Relaxed structures from a DFT study of these cases:
- a 2-atom Ni cluster on bare β-Si3N4(0001)
- a single Ni adatom on bare β-Si3N4(0001)
- a 3-atom Ni cluster on bare β-Si3N4(0001)
- a 4-atom Ni cluster on bare β-Si3N4(0001)
- a 5-atom Ni cluster on bare β-Si3N4(0001)
- a 6-atom Ni cluster on bare β-Si3N4(0001)

They can include metastable forms and reference structures, such as a clean host or a free molecule. Learned potentials proposed many of the starting structures, and made any amorphous part.

A slab (H18N60Ni4Si45, net moment 4 μB), relaxed in PBEsol with the first 60 atoms held:
127
Lattice="13.1581 0 0 -6.5791 11.3953 0 0 0 25.8" pbc="T T F"
H 10.907 0.976 2
H 6.859 1.36 2
H 1.971 1.461 2
H 4.328 4.775 2
H 0.28 5.159 2
H 8.55 5.26 2
H -2.251 8.573 2
H 6.859 8.957 2
H 1.971 9.058 2
H 4.547 1.866 2.36
H -0.658 2.726 2.36
H 9.269 3.005 2.36
H -2.032 5.664 2.36
H 5.922 6.525 2.36
H 2.69 6.803 2.36
H 4.547 9.463 2.36
H -0.657 10.323 2.36
H -3.889 10.601 2.36
N 8.772 0 3.197
Si 10.487 0.212 3.197
Si 7.731 1.379 3.197
Si 1.52 2.207 3.197
N -0.204 2.392 3.197
N 4.609 2.426 3.197
N 8.752 2.779 3.197
N 2.193 3.798 3.197
Si 3.908 4.011 3.197
Si 1.152 5.177 3.197
Si 8.099 6.006 3.197
N -1.97 6.225 3.197
N 6.376 6.19 3.197
N 2.173 6.577 3.197
N -4.386 7.597 3.197
Si -2.672 7.809 3.197
Si 7.731 8.975 3.197
Si 1.52 9.804 3.197
N -0.204 9.989 3.197
N 4.609 10.023 3.197
N -4.406 10.375 3.197
N 4.386 0 4.649
N 10.985 1.02 4.649
N 1.97 1.372 4.649
N 6.782 1.406 4.649
Si 5.059 1.591 4.649
Si -1.152 2.42 4.649
Si 9.251 3.586 4.649
N -2.193 3.798 4.649
N 4.406 4.818 4.649
N 0.203 5.205 4.649
N 8.549 5.171 4.649
Si -1.52 5.39 4.649
Si 5.427 6.218 4.649
Si 2.672 7.384 4.649
N 4.386 7.597 4.649
N -2.173 8.617 4.649
N 1.97 8.969 4.649
N 6.782 9.003 4.649
Si 5.059 9.188 4.649
Si -1.152 10.017 4.649
Si -3.908 11.183 4.649
Si 10.504 0.184 6.085
Si 7.734 1.381 6.085
Si 1.48 2.202 6.087
N -0.246 2.362 6.128
N 4.651 2.441 6.106
N 8.726 2.807 6.112
N 2.177 3.793 6.149
Si 3.911 4.004 6.083
Si 1.165 5.205 6.101
Si 8.095 6.006 6.087
N 6.367 6.148 6.111
N -1.977 6.196 6.105
N 2.199 6.585 6.103
Si -2.645 7.794 6.106
Si 7.745 9.005 6.084
Si 1.484 9.786 6.111
N -0.226 10.017 6.102
N 4.659 10.012 6.123
N -4.421 10.421 6.12
N -4.375 7.612 6.157
N 2.2 11.374 6.16
N 6.779 1.29 7.546
N 4.308 4.872 7.548
N 4.344 0.053 7.558
N 10.907 0.999 7.574
N 1.974 1.436 7.574
Si 5.054 1.628 7.638
Si 9.22 3.561 7.648
N 10.944 3.762 7.61
N 8.661 5.232 7.56
Si -1.546 5.329 7.576
N 0.216 5.298 7.56
Si 5.446 6.209 7.637
Si 2.731 7.366 7.596
N 4.426 7.607 7.568
N -2.068 8.58 7.555
N 1.84 8.896 7.58
N 6.834 8.947 7.571
Si 5.102 9.188 7.649
Si -1.174 10.113 7.59
Si -3.933 11.22 7.644
Si -1.178 2.376 7.661
Ni -0.175 7.51 8.239
Si 7.939 1.363 8.796
Si 1.322 2.408 8.817
Si 3.792 3.82 8.789
Si 7.976 6.202 8.784
Si -5.153 9.022 8.811
Si 3.813 11.329 8.812
N 4.595 2.442 9.037
N 8.739 2.745 9.039
N 6.385 6.206 9.037
N -1.845 6.273 8.997
N 2.309 6.536 9.039
N -0.276 10.156 9.047
N -0.269 2.421 9.077
Si 1.098 5.314 9.14
Si 1.373 9.68 9.139
N 4.612 9.952 9.065
N -4.319 10.381 9.056
Si -2.517 7.871 9.164
N 2.144 3.838 9.304
N -4.309 7.596 9.304
N 2.162 11.314 9.303
Ni 1.465 7.691 10.209
Ni -0.741 8.745 10.187
Ni -0.57 6.265 10.33

A slab (H18N60Ni4Si45, net moment 2 μB), relaxed in rev-vdW-DF2 with the first 60 atoms held:
127
Lattice="13.1581 0 0 -6.5791 11.3953 0 0 0 25.8" pbc="T T F"
H 10.907 0.976 2
H 6.859 1.36 2
H 1.971 1.461 2
H 4.328 4.775 2
H 0.28 5.159 2
H 8.55 5.26 2
H -2.251 8.573 2
H 6.859 8.957 2
H 1.971 9.058 2
H 4.547 1.866 2.36
H -0.658 2.726 2.36
H 9.269 3.005 2.36
H -2.032 5.664 2.36
H 5.922 6.525 2.36
H 2.69 6.803 2.36
H 4.547 9.463 2.36
H -0.657 10.323 2.36
H -3.889 10.601 2.36
N 8.772 0 3.197
Si 10.487 0.212 3.197
Si 7.731 1.379 3.197
Si 1.52 2.207 3.197
N -0.204 2.392 3.197
N 4.609 2.426 3.197
N 8.752 2.779 3.197
N 2.193 3.798 3.197
Si 3.908 4.011 3.197
Si 1.152 5.177 3.197
Si 8.099 6.006 3.197
N -1.97 6.225 3.197
N 6.376 6.19 3.197
N 2.173 6.577 3.197
N -4.386 7.597 3.197
Si -2.672 7.809 3.197
Si 7.731 8.975 3.197
Si 1.52 9.804 3.197
N -0.204 9.989 3.197
N 4.609 10.023 3.197
N -4.406 10.375 3.197
N 4.386 0 4.649
N 10.985 1.02 4.649
N 1.97 1.372 4.649
N 6.782 1.406 4.649
Si 5.059 1.591 4.649
Si -1.152 2.42 4.649
Si 9.251 3.586 4.649
N -2.193 3.798 4.649
N 4.406 4.818 4.649
N 0.203 5.205 4.649
N 8.549 5.171 4.649
Si -1.52 5.39 4.649
Si 5.427 6.218 4.649
Si 2.672 7.384 4.649
N 4.386 7.597 4.649
N -2.173 8.617 4.649
N 1.97 8.969 4.649
N 6.782 9.003 4.649
Si 5.059 9.188 4.649
Si -1.152 10.017 4.649
Si -3.908 11.183 4.649
Si 10.508 0.185 6.093
Si 7.736 1.379 6.09
Si 1.48 2.202 6.093
N -0.247 2.364 6.135
N 4.655 2.436 6.116
N 8.723 2.811 6.12
Si 3.913 4.002 6.089
Si 1.163 5.209 6.111
Si 8.09 6.005 6.091
N 6.363 6.144 6.117
N -1.973 6.199 6.111
N 2.2 6.588 6.106
N -4.382 7.609 6.148
Si -2.655 7.794 6.105
Si 7.745 9.008 6.088
Si 1.49 9.784 6.121
N -0.226 10.007 6.111
N 4.66 10.012 6.128
N -4.418 10.424 6.127
N 2.176 3.795 6.155
N 2.203 11.375 6.154
N 4.352 0.047 7.581
N 10.905 1.001 7.589
N 6.791 1.278 7.562
N 1.976 1.439 7.585
N 10.941 3.766 7.62
N 4.311 4.86 7.561
N 8.65 5.239 7.574
Si -1.553 5.337 7.591
N 0.219 5.298 7.587
Si 5.443 6.202 7.648
Si 2.741 7.376 7.599
N 4.436 7.607 7.57
N -2.12 8.596 7.555
N 1.872 8.911 7.589
N 6.839 8.949 7.578
Si -1.182 10.092 7.594
Si 5.068 1.622 7.652
Si -1.181 2.378 7.672
Si 9.213 3.57 7.66
Si 5.109 9.19 7.657
Si -3.933 11.223 7.658
Ni -0.175 7.458 8.297
Si 7.941 1.368 8.826
Si 3.826 3.819 8.827
Si 7.967 6.19 8.819
Si -5.182 9.043 8.848
Si 3.828 11.335 8.846
Si 1.331 2.392 8.851
N -1.867 6.282 9.02
N 2.319 6.546 9.031
N -0.266 2.436 9.091
N 4.62 2.433 9.061
N 8.737 2.757 9.057
N 6.372 6.197 9.058
N 4.632 9.957 9.081
N -0.272 10.067 9.057
N -4.332 10.396 9.078
Si 1.147 5.313 9.163
Si -2.541 7.893 9.159
Si 1.407 9.643 9.177
N 2.168 3.825 9.322
N -4.332 7.608 9.316
N 2.166 11.313 9.316
Ni -0.738 8.71 10.249
Ni 1.371 7.625 10.266
Ni -0.614 6 10.39

A slab (H18N60Ni5Si45, net moment 6 μB), relaxed in r2SCAN+rVV10 with the first 60 atoms held:
128
Lattice="13.1581 0 0 -6.5791 11.3953 0 0 0 25.8" pbc="T T F"
H 10.907 0.976 2
H 6.859 1.36 2
H 1.971 1.461 2
H 4.328 4.775 2
H 0.28 5.159 2
H 8.55 5.26 2
H -2.251 8.573 2
H 6.859 8.957 2
H 1.971 9.058 2
H 4.547 1.866 2.36
H -0.658 2.726 2.36
H 9.269 3.005 2.36
H -2.032 5.664 2.36
H 5.922 6.525 2.36
H 2.69 6.803 2.36
H 4.547 9.463 2.36
H -0.657 10.323 2.36
H -3.889 10.601 2.36
N 8.772 0 3.197
Si 10.487 0.212 3.197
Si 7.731 1.379 3.197
Si 1.52 2.207 3.197
N -0.204 2.392 3.197
N 4.609 2.426 3.197
N 8.752 2.779 3.197
N 2.193 3.798 3.197
Si 3.908 4.011 3.197
Si 1.152 5.177 3.197
Si 8.099 6.006 3.197
N -1.97 6.225 3.197
N 6.376 6.19 3.197
N 2.173 6.577 3.197
N -4.386 7.597 3.197
Si -2.672 7.809 3.197
Si 7.731 8.975 3.197
Si 1.52 9.804 3.197
N -0.204 9.989 3.197
N 4.609 10.023 3.197
N -4.406 10.375 3.197
N 4.386 0 4.649
N 10.985 1.02 4.649
N 1.97 1.372 4.649
N 6.782 1.406 4.649
Si 5.059 1.591 4.649
Si -1.152 2.42 4.649
Si 9.251 3.586 4.649
N -2.193 3.798 4.649
N 4.406 4.818 4.649
N 0.203 5.205 4.649
N 8.549 5.171 4.649
Si -1.52 5.39 4.649
Si 5.427 6.218 4.649
Si 2.672 7.384 4.649
N 4.386 7.597 4.649
N -2.173 8.617 4.649
N 1.97 8.969 4.649
N 6.782 9.003 4.649
Si 5.059 9.188 4.649
Si -1.152 10.017 4.649
Si -3.908 11.183 4.649
Si 10.516 0.183 6.082
Si 7.75 1.391 6.071
Si 1.474 2.225 6.061
N -0.247 2.357 6.128
N 4.638 2.415 6.114
N 8.729 2.817 6.11
N 2.187 3.796 6.126
Si 3.915 3.998 6.076
Si 1.157 5.216 6.107
Si 8.078 6.007 6.075
N -1.969 6.2 6.089
N 6.357 6.167 6.105
N 2.189 6.601 6.108
N 8.766 7.605 6.124
Si -2.658 7.778 6.093
Si 7.741 8.995 6.077
Si 1.513 9.796 6.117
N -0.209 10.012 6.08
N 4.665 10.012 6.122
N -4.429 10.423 6.112
N 2.213 11.394 6.134
N 6.802 1.302 7.534
N 4.353 4.842 7.54
N 0.215 5.177 7.535
N 8.618 5.238 7.546
N -2.188 8.618 7.499
Si -1.18 10.014 7.511
N 4.343 0.02 7.641
N 10.921 1 7.581
N 1.937 1.433 7.555
Si 5.094 1.615 7.636
Si -1.211 2.406 7.625
Si 9.218 3.596 7.639
N 10.941 3.786 7.606
Si -1.518 5.374 7.573
Si 5.438 6.22 7.633
Si 2.69 7.404 7.607
N 4.409 7.607 7.586
N 1.939 8.989 7.581
N 6.848 9.001 7.576
Si -3.96 11.239 7.59
Si 5.096 9.185 7.654
Si 7.961 1.375 8.78
Si 1.377 2.439 8.79
Si 3.861 3.803 8.779
Si 7.989 6.228 8.776
Si -5.164 9.035 8.824
Si 3.802 11.317 8.806
N -1.996 6.247 8.944
N 4.632 2.413 9.035
N 8.749 2.755 9.016
N 6.4 6.234 9.011
N 2.209 6.571 9.01
N -0.311 10.091 8.978
N -0.242 2.497 9.064
Si 1.075 5.306 9.09
Si -2.479 7.874 9.097
Si 1.349 9.659 9.121
N 4.649 9.982 9.061
N -4.327 10.427 9.058
N 2.219 3.834 9.237
N -4.314 7.637 9.276
N 2.151 11.318 9.282
Ni -2.408 10.363 9.617
Ni -0.474 4.048 10.218
Ni -0.639 6.419 10.223
Ni 1.409 7.679 10.308
Ni -0.751 8.783 10.297

A slab (H18N60Ni5Si45, net moment 4 μB), relaxed in r2SCAN+rVV10 with the first 60 atoms held:
128
Lattice="13.1581 0 0 -6.5791 11.3953 0 0 0 25.8" pbc="T T F"
H 10.907 0.976 2
H 6.859 1.36 2
H 1.971 1.461 2
H 4.328 4.775 2
H 0.28 5.159 2
H 8.55 5.26 2
H -2.251 8.573 2
H 6.859 8.957 2
H 1.971 9.058 2
H 4.547 1.866 2.36
H -0.658 2.726 2.36
H 9.269 3.005 2.36
H -2.032 5.664 2.36
H 5.922 6.525 2.36
H 2.69 6.803 2.36
H 4.547 9.463 2.36
H -0.657 10.323 2.36
H -3.889 10.601 2.36
N 8.772 0 3.197
Si 10.487 0.212 3.197
Si 7.731 1.379 3.197
Si 1.52 2.207 3.197
N -0.204 2.392 3.197
N 4.609 2.426 3.197
N 8.752 2.779 3.197
N 2.193 3.798 3.197
Si 3.908 4.011 3.197
Si 1.152 5.177 3.197
Si 8.099 6.006 3.197
N -1.97 6.225 3.197
N 6.376 6.19 3.197
N 2.173 6.577 3.197
N -4.386 7.597 3.197
Si -2.672 7.809 3.197
Si 7.731 8.975 3.197
Si 1.52 9.804 3.197
N -0.204 9.989 3.197
N 4.609 10.023 3.197
N -4.406 10.375 3.197
N 4.386 0 4.649
N 10.985 1.02 4.649
N 1.97 1.372 4.649
N 6.782 1.406 4.649
Si 5.059 1.591 4.649
Si -1.152 2.42 4.649
Si 9.251 3.586 4.649
N -2.193 3.798 4.649
N 4.406 4.818 4.649
N 0.203 5.205 4.649
N 8.549 5.171 4.649
Si -1.52 5.39 4.649
Si 5.427 6.218 4.649
Si 2.672 7.384 4.649
N 4.386 7.597 4.649
N -2.173 8.617 4.649
N 1.97 8.969 4.649
N 6.782 9.003 4.649
Si 5.059 9.188 4.649
Si -1.152 10.017 4.649
Si -3.908 11.183 4.649
N 8.768 0.005 6.124
Si 10.496 0.196 6.099
Si 7.745 1.407 6.077
Si 1.497 2.211 6.094
N -0.224 2.396 6.104
N 4.666 2.411 6.123
N 8.73 2.831 6.118
N 2.209 3.803 6.127
Si 3.935 3.974 6.079
Si 1.165 5.191 6.072
Si 8.064 6.01 6.068
N 6.339 6.148 6.127
N -1.927 6.228 6.11
N 2.146 6.614 6.108
N 8.766 7.591 6.124
Si -2.663 7.795 6.073
Si 7.742 9.005 6.098
Si 1.5 9.805 6.074
N -0.223 9.955 6.107
N 4.609 10.005 6.088
N -4.395 10.397 6.107
N 10.947 1.027 7.539
N 1.993 1.412 7.533
N 0.224 5.096 7.541
N -2.257 8.659 7.537
N 2.039 9.027 7.546
N 6.788 8.979 7.524
Si 5.057 9.136 7.536
N 6.836 1.337 7.561
Si -1.202 2.443 7.572
Si 9.229 3.62 7.644
N 10.937 3.83 7.574
N 4.355 4.785 7.581
N 8.533 5.236 7.566
Si -1.5 5.398 7.631
Si 5.378 6.189 7.618
Si 2.637 7.383 7.634
N 4.362 7.559 7.577
Si -1.143 10.009 7.633
Si -3.889 11.212 7.588
N -2.177 11.392 7.599
Si 5.104 1.573 7.65
Si 7.996 1.453 8.803
Si 3.826 3.708 8.802
Si 1.384 5.164 8.779
Si 7.967 6.252 8.781
Si -2.725 7.608 8.773
Si 1.395 10.008 8.777
N 4.539 9.952 8.928
Si 10.632 0.175 9.044
Si 1.386 2.079 9.022
N -0.271 2.437 9.008
N -1.956 6.222 9.022
N 2.191 6.534 9.017
N -0.193 9.993 9.019
N -4.479 10.465 9.015
N 4.658 2.367 9.063
N 8.768 2.837 9.055
N 6.343 6.322 9.064
Si 7.619 9.121 9.076
N -4.374 7.671 9.243
N 8.833 0.023 9.272
N 2.168 3.705 9.272
Ni 1.169 0.114 10.228
Ni 6.085 7.896 10.205
Ni 12.259 1.243 10.305
Ni 5.759 10.2 10.283
Ni 6.447 11.34 12.129

A slab (H18N60Ni5Si45, net moment 4 μB), relaxed in r2SCAN+rVV10 with the first 60 atoms held:
128
Lattice="13.1581 0 0 -6.5791 11.3953 0 0 0 25.8" pbc="T T F"
H 10.907 0.976 2
H 6.859 1.36 2
H 1.971 1.461 2
H 4.328 4.775 2
H 0.28 5.159 2
H 8.55 5.26 2
H -2.251 8.573 2
H 6.859 8.957 2
H 1.971 9.058 2
H 4.547 1.866 2.36
H -0.658 2.726 2.36
H 9.269 3.005 2.36
H -2.032 5.664 2.36
H 5.922 6.525 2.36
H 2.69 6.803 2.36
H 4.547 9.463 2.36
H -0.657 10.323 2.36
H -3.889 10.601 2.36
N 8.772 0 3.197
Si 10.487 0.212 3.197
Si 7.731 1.379 3.197
Si 1.52 2.207 3.197
N -0.204 2.392 3.197
N 4.609 2.426 3.197
N 8.752 2.779 3.197
N 2.193 3.798 3.197
Si 3.908 4.011 3.197
Si 1.152 5.177 3.197
Si 8.099 6.006 3.197
N -1.97 6.225 3.197
N 6.376 6.19 3.197
N 2.173 6.577 3.197
N -4.386 7.597 3.197
Si -2.672 7.809 3.197
Si 7.731 8.975 3.197
Si 1.52 9.804 3.197
N -0.204 9.989 3.197
N 4.609 10.023 3.197
N -4.406 10.375 3.197
N 4.386 0 4.649
N 10.985 1.02 4.649
N 1.97 1.372 4.649
N 6.782 1.406 4.649
Si 5.059 1.591 4.649
Si -1.152 2.42 4.649
Si 9.251 3.586 4.649
N -2.193 3.798 4.649
N 4.406 4.818 4.649
N 0.203 5.205 4.649
N 8.549 5.171 4.649
Si -1.52 5.39 4.649
Si 5.427 6.218 4.649
Si 2.672 7.384 4.649
N 4.386 7.597 4.649
N -2.173 8.617 4.649
N 1.97 8.969 4.649
N 6.782 9.003 4.649
Si 5.059 9.188 4.649
Si -1.152 10.017 4.649
Si -3.908 11.183 4.649
Si 10.498 0.176 6.074
Si 7.737 1.378 6.078
Si 1.502 2.199 6.083
N -0.225 2.336 6.113
N 4.664 2.427 6.116
N 8.755 2.769 6.087
N 2.19 3.794 6.137
Si 3.926 3.996 6.084
Si 1.155 5.188 6.111
Si 8.067 6.034 6.071
N -1.952 6.194 6.111
N 6.342 6.189 6.107
N 2.188 6.578 6.082
N -4.377 7.62 6.11
Si -2.648 7.785 6.114
Si 7.766 9.015 6.069
Si 1.473 9.807 6.085
N -0.236 10 6.107
N 4.658 10.003 6.122
N -4.412 10.437 6.122
N 2.2 11.388 6.124
Si 9.239 3.624 7.528
N 10.98 3.723 7.534
N 4.321 4.867 7.547
N 8.586 5.202 7.451
Si 2.677 7.415 7.504
N 1.961 8.991 7.5
N 4.395 0.014 7.602
N 10.956 0.942 7.585
N 6.845 1.381 7.587
N 2.013 1.46 7.575
Si -1.143 2.347 7.636
Si -1.505 5.313 7.562
N 0.239 5.253 7.586
N -2.15 8.544 7.585
N 6.847 8.956 7.555
Si 5.15 9.175 7.599
Si -1.176 10.004 7.611
Si 5.083 1.605 7.653
Si 5.507 6.165 7.678
N 4.422 7.595 7.685
Si -3.907 11.224 7.659
Si 8.003 1.476 8.828
Si 1.347 2.443 8.805
Si 3.811 3.823 8.789
Si -5.112 8.987 8.784
Si 3.822 11.327 8.824
N -0.243 2.398 9.049
N 4.592 2.44 9.026
N -2.147 5.978 9.043
Si 8.113 5.956 8.988
N 6.47 6.14 9.025
N 2.285 6.678 9.019
N -0.207 9.986 9.014
N -4.379 10.396 9.034
N 8.809 2.891 9.062
Si 1.1 5.393 9.14
Si -2.545 7.705 9.103
Si 1.461 9.652 9.076
N 4.544 9.876 9.063
N 2.156 3.893 9.282
N -4.313 7.572 9.253
N 2.184 11.384 9.278
Ni 3.52 8.241 9.535
Ni 9.787 4.564 9.671
Ni -0.7 6.316 10.27
Ni 1.277 7.666 10.291
Ni -0.848 8.737 10.275

A slab (H18N60Ni5Si45, net moment 4 μB), relaxed in r2SCAN+rVV10 with the first 60 atoms held:
128
Lattice="13.1581 0 0 -6.5791 11.3953 0 0 0 25.8" pbc="T T F"
H 10.907 0.976 2
H 6.859 1.36 2
H 1.971 1.461 2
H 4.328 4.775 2
H 0.28 5.159 2
H 8.55 5.26 2
H -2.251 8.573 2
H 6.859 8.957 2
H 1.971 9.058 2
H 4.547 1.866 2.36
H -0.658 2.726 2.36
H 9.269 3.005 2.36
H -2.032 5.664 2.36
H 5.922 6.525 2.36
H 2.69 6.803 2.36
H 4.547 9.463 2.36
H -0.657 10.323 2.36
H -3.889 10.601 2.36
N 8.772 0 3.197
Si 10.487 0.212 3.197
Si 7.731 1.379 3.197
Si 1.52 2.207 3.197
N -0.204 2.392 3.197
N 4.609 2.426 3.197
N 8.752 2.779 3.197
N 2.193 3.798 3.197
Si 3.908 4.011 3.197
Si 1.152 5.177 3.197
Si 8.099 6.006 3.197
N -1.97 6.225 3.197
N 6.376 6.19 3.197
N 2.173 6.577 3.197
N -4.386 7.597 3.197
Si -2.672 7.809 3.197
Si 7.731 8.975 3.197
Si 1.52 9.804 3.197
N -0.204 9.989 3.197
N 4.609 10.023 3.197
N -4.406 10.375 3.197
N 4.386 0 4.649
N 10.985 1.02 4.649
N 1.97 1.372 4.649
N 6.782 1.406 4.649
Si 5.059 1.591 4.649
Si -1.152 2.42 4.649
Si 9.251 3.586 4.649
N -2.193 3.798 4.649
N 4.406 4.818 4.649
N 0.203 5.205 4.649
N 8.549 5.171 4.649
Si -1.52 5.39 4.649
Si 5.427 6.218 4.649
Si 2.672 7.384 4.649
N 4.386 7.597 4.649
N -2.173 8.617 4.649
N 1.97 8.969 4.649
N 6.782 9.003 4.649
Si 5.059 9.188 4.649
Si -1.152 10.017 4.649
Si -3.908 11.183 4.649
N 8.767 0.006 6.14
Si 10.502 0.21 6.089
Si 7.739 1.425 6.116
Si 1.479 2.228 6.069
N -0.233 2.385 6.1
N 4.613 2.384 6.102
N 8.764 2.819 6.115
N 2.192 3.82 6.107
Si 3.916 3.958 6.085
Si 1.168 5.206 6.078
Si 8.094 5.994 6.114
N -1.913 6.214 6.124
N 6.37 6.203 6.086
N 2.17 6.63 6.116
N -4.38 7.585 6.122
Si -2.655 7.774 6.074
Si 7.744 8.971 6.075
Si 1.485 9.818 6.07
N -0.236 9.934 6.115
N 4.65 10.013 6.121
N -4.418 10.374 6.086
N 2.018 1.416 7.45
N 4.459 4.71 7.528
Si 5.411 6.155 7.514
Si -3.931 11.225 7.529
N 10.918 1.06 7.556
N 6.787 1.413 7.563
Si 5.06 1.522 7.563
Si 9.307 3.63 7.6
N -2.136 3.814 7.599
N 0.29 5.231 7.586
N 8.517 5.213 7.594
Si 2.634 7.451 7.594
N -2.286 8.601 7.564
N 1.979 9.046 7.566
N 6.843 8.981 7.586
Si -1.176 9.947 7.632
N -2.196 11.335 7.551
Si -1.089 2.417 7.671
Si -1.461 5.393 7.663
N 4.384 7.601 7.653
Si 5.103 9.237 7.655
Si 10.377 0.027 8.788
Si 1.472 5.178 8.803
Si -2.768 7.533 8.805
Si -5.154 9.087 8.836
Si 1.312 10.034 8.802
Si 1.54 2.169 8.983
N -0.092 2.388 9
N 8.821 2.807 8.996
N 6.238 6.26 9.025
N 2.34 6.572 9.042
N -0.272 9.971 9.047
N 4.573 10.027 9.033
Si 7.67 1.567 9.095
N 4.452 2.217 9.055
Si 4.061 3.954 9.099
Si 7.947 5.897 9.137
N -1.948 6.185 9.063
N -4.373 10.513 9.067
N 8.721 0.062 9.271
N 2.295 3.789 9.253
N 8.735 7.594 9.295
Ni 4.263 6.613 9.513
Ni 3.215 0.789 9.665
Ni 5.915 2.469 10.292
Ni 7.963 3.88 10.276
Ni 5.805 4.863 10.257

A slab (H18N60Ni5Si45, net moment 6 μB), relaxed in r2SCAN+rVV10 with the first 60 atoms held:
128
Lattice="13.1581 0 0 -6.5791 11.3953 0 0 0 25.8" pbc="T T F"
H 10.907 0.976 2
H 6.859 1.36 2
H 1.971 1.461 2
H 4.328 4.775 2
H 0.28 5.159 2
H 8.55 5.26 2
H -2.251 8.573 2
H 6.859 8.957 2
H 1.971 9.058 2
H 4.547 1.866 2.36
H -0.658 2.726 2.36
H 9.269 3.005 2.36
H -2.032 5.664 2.36
H 5.922 6.525 2.36
H 2.69 6.803 2.36
H 4.547 9.463 2.36
H -0.657 10.323 2.36
H -3.889 10.601 2.36
N 8.772 0 3.197
Si 10.487 0.212 3.197
Si 7.731 1.379 3.197
Si 1.52 2.207 3.197
N -0.204 2.392 3.197
N 4.609 2.426 3.197
N 8.752 2.779 3.197
N 2.193 3.798 3.197
Si 3.908 4.011 3.197
Si 1.152 5.177 3.197
Si 8.099 6.006 3.197
N -1.97 6.225 3.197
N 6.376 6.19 3.197
N 2.173 6.577 3.197
N -4.386 7.597 3.197
Si -2.672 7.809 3.197
Si 7.731 8.975 3.197
Si 1.52 9.804 3.197
N -0.204 9.989 3.197
N 4.609 10.023 3.197
N -4.406 10.375 3.197
N 4.386 0 4.649
N 10.985 1.02 4.649
N 1.97 1.372 4.649
N 6.782 1.406 4.649
Si 5.059 1.591 4.649
Si -1.152 2.42 4.649
Si 9.251 3.586 4.649
N -2.193 3.798 4.649
N 4.406 4.818 4.649
N 0.203 5.205 4.649
N 8.549 5.171 4.649
Si -1.52 5.39 4.649
Si 5.427 6.218 4.649
Si 2.672 7.384 4.649
N 4.386 7.597 4.649
N -2.173 8.617 4.649
N 1.97 8.969 4.649
N 6.782 9.003 4.649
Si 5.059 9.188 4.649
Si -1.152 10.017 4.649
Si -3.908 11.183 4.649
N 8.78 0.007 6.118
Si 10.507 0.186 6.079
Si 7.744 1.4 6.074
Si 1.472 2.224 6.066
N -0.245 2.347 6.118
N 4.641 2.412 6.119
N 8.719 2.823 6.108
N 2.19 3.799 6.125
Si 3.913 3.999 6.081
Si 1.157 5.212 6.112
Si 8.077 6.002 6.077
N -1.962 6.196 6.098
N 6.354 6.156 6.11
N 2.189 6.604 6.107
N 8.766 7.603 6.126
Si -2.656 7.769 6.09
Si 7.746 8.997 6.076
Si 1.518 9.808 6.103
N -0.209 10.004 6.078
N 4.668 10.015 6.12
N -4.423 10.427 6.116
N 6.795 1.306 7.546
N 0.219 5.174 7.549
N 8.63 5.239 7.544
N -2.187 8.604 7.511
Si -1.16 9.99 7.509
N 10.889 1.002 7.563
N 1.976 1.461 7.559
Si 5.087 1.626 7.645
Si -1.195 2.38 7.647
Si 9.235 3.593 7.637
N 10.949 3.767 7.578
N 4.329 4.842 7.559
Si -1.514 5.341 7.582
Si 5.435 6.212 7.641
Si 2.708 7.432 7.581
N 4.427 7.614 7.579
N 1.961 9.012 7.557
N 6.866 9.017 7.586
Si -3.967 11.261 7.585
Si 5.107 9.196 7.656
N -2.222 11.393 7.68
Si 7.975 1.385 8.778
Si 1.296 2.443 8.798
Si 3.777 3.804 8.788
Si 7.995 6.214 8.777
Si -5.132 9.035 8.82
Si 3.826 11.336 8.808
N 4.563 2.412 9.034
N 8.74 2.774 9.017
N -1.977 6.18 8.982
N 6.407 6.239 9.013
N 2.208 6.631 8.991
N -0.281 10.082 8.978
N -0.279 2.36 9.054
Si 1.066 5.37 9.092
Si -2.475 7.797 9.07
Si 1.405 9.67 9.109
N 4.66 9.991 9.061
N -4.297 10.433 9.065
N 2.133 3.863 9.274
N -4.297 7.626 9.273
N 2.168 11.331 9.281
Ni -2.384 10.537 9.652
Ni -0.821 8.788 10.248
Ni -0.618 6.367 10.284
Ni 1.396 7.716 10.284
Ni -0.054 7.667 12.089
